Pd2InPb3 (Fmm2)

Pd2InPb3 was modelled from RhIn2 (I4/mcm; itself a constructed crystal) by replacing Rh by Pd, then replacing 75% of the In by Pb in an ordered pattern.

We optimised the atoms and lattice with plane-wave r2SCAN in our DFT code, keeping the symmetry. For comparison we relaxed it with PBEsol (our DFT code), the machine-learned potential MACE-MPA-0 and LDA (VASP).

Computing times, on virtual CPUs of a shared AMD EPYC server
Method | k-points | One run
r2SCAN (our DFT code) | 9×9×9 | 2.7 min on 1 CPU
PBEsol (our DFT code) | 9×9×9 | 93 s on 1 CPU
LDA (VASP) | 9×9×9 | not given
MACE-MPA-0 | n/a | under 1 s on 1 CPU
One run is the wall time to compute the 6-atom cell from scratch, at fixed geometry with those k-points, plus any analysis of its bands, orbitals and charges, which differs between methods.

r2SCAN: This metal's shear constants change too much with the k-mesh or smearing to give. The density of states is a broadened average over interpolated bands, and can be 20% or more from the value at the Fermi level itself.

The crystal is orthorhombic (Fmm2). Its primitive cell in extended XYZ format, in Å:
6
Lattice="-3.3773 3.3773 2.9279 3.3773 -3.3773 2.9279 3.4569 3.4569 -2.9279" pbc="T T T"
Pd 0.043 0.043 1.464
Pd 0.043 0.043 4.392
Pb 1.116 4.493 0
Pb 2.318 1.168 0
Pb 1.168 2.318 2.928
In 2.226 -1.152 2.928

Property | r2SCAN | PBEsol | MACE-MPA-0 | LDA
Formation energy (eV/atom) | −0.273 | −0.260 | −0.249 | −0.276
Volume per atom (Å³) | 22.79 | 22.13 | 23.49 | 21.51
Bulk modulus (GPa) | 75 | 81 | 60 | n/a
Density of states within 0.4 eV of E_F (states/eV per atom) | 0.40 | 0.42 | n/a | 0.40
Shear modulus (GPa) | n/a | 27 | 18 | n/a
Debye temperature from elasticity (K) | n/a | 181 | 148 | n/a

It has no band gap in r2SCAN.

At 0 K, PBEsol finds no imaginary vibration at the zone centre. Its r2SCAN energy of mixing from PdIn2 and PdPb2 in the I4/mcm structure is +10 meV/atom.